Relaxed structures from a DFT study of a free-standing (110) film of 10 cation layers cut from rock salt (Fm-3m) MgO; 2×2 cell, with 1 × (O replaced by 2 Cl) on each face per 50 Å² cell

They can include metastable forms, forms that only their symmetry keeps from distorting, and reference structures, such as a clean host or a free molecule. Many lattices were held, and may come from another functional. Learned potentials proposed many of the starting structures, and made any amorphous part.

A film (4 Cl, 40 Mg and 38 O atoms), relaxed in r2SCAN+rVV10:
82
Lattice="5.9211 0 0 0 8.3737 0 0 0 31.8" pbc="T T F"
Cl 5.371 2.05 6.986
Cl 0.231 6.424 7.303
Mg 0.084 4.035 7.928
O 1.443 4.242 9.249
O 4.534 4.26 9.234
Mg 4.442 1.945 9.276
Mg 4.504 6.36 9.311
Mg 1.466 6.111 9.351
O 4.398 8.332 9.388
Mg 2.955 4.054 10.522
O 2.933 6.347 10.619
Mg 0.026 4.067 10.701
O 0.046 6.381 10.695
Mg 3.058 0.06 10.825
Mg 5.806 0.064 10.824
O 5.852 2.045 10.776
O 3.035 2.056 10.757
Mg 1.491 2.099 12.1
O 1.487 8.369 12.139
Mg 4.439 2.127 12.234
O 1.489 4.192 12.171
O 4.451 4.217 12.183
Mg 1.489 6.27 12.195
Mg 4.45 6.254 12.217
O 4.437 8.339 12.294
Mg 2.959 4.179 13.645
Mg 0.005 0.007 13.704
Mg 2.964 0.007 13.708
O 0.008 2.092 13.689
O 2.96 2.093 13.686
Mg 0.014 4.179 13.667
O 0.014 6.28 13.669
O 2.958 6.279 13.663
Mg 1.485 2.1 15.15
Mg 4.445 2.097 15.171
O 1.488 4.189 15.154
O 4.445 4.189 15.155
Mg 1.484 6.273 15.152
Mg 4.447 6.276 15.153
O 1.486 8.37 15.152
O 4.443 8.37 15.178
Mg 0.003 0.005 16.641
O 0.005 2.096 16.648
O 2.965 2.096 16.646
Mg 0.006 4.181 16.635
Mg 2.966 4.178 16.633
O 0.005 6.275 16.618
O 2.965 6.276 16.641
Mg 2.966 0.008 16.658
Mg 1.494 2.088 18.129
O 1.495 4.187 18.121
O 4.438 4.186 18.133
Mg 1.485 6.284 18.093
Mg 4.443 6.284 18.091
O 1.488 8.371 18.111
O 4.44 8.372 18.119
Mg 4.439 2.088 18.154
O 5.917 6.245 19.503
Mg 5.919 0.033 19.567
O 0.009 2.123 19.616
O 2.969 2.098 19.627
Mg 0.009 4.16 19.578
Mg 2.969 4.176 19.6
Mg 2.972 0.005 19.7
O 2.967 6.275 19.658
Mg 1.365 6.343 20.972
Mg 4.539 6.339 20.973
O 1.411 8.325 21.023
O 4.515 8.334 21.044
Mg 1.505 1.973 21.096
O 1.525 4.286 21.099
O 4.412 4.254 21.178
Mg 4.434 1.959 21.277
Mg 2.944 4.018 22.445
O 5.879 6.238 22.41
O 2.921 2.149 22.549
Mg 0.061 4.266 22.485
Mg 0.001 8.224 22.523
O 0.091 2.166 22.564
Mg 1.562 1.942 23.87
Cl 1.709 4.331 24.493
Cl 0.928 8.332 24.814
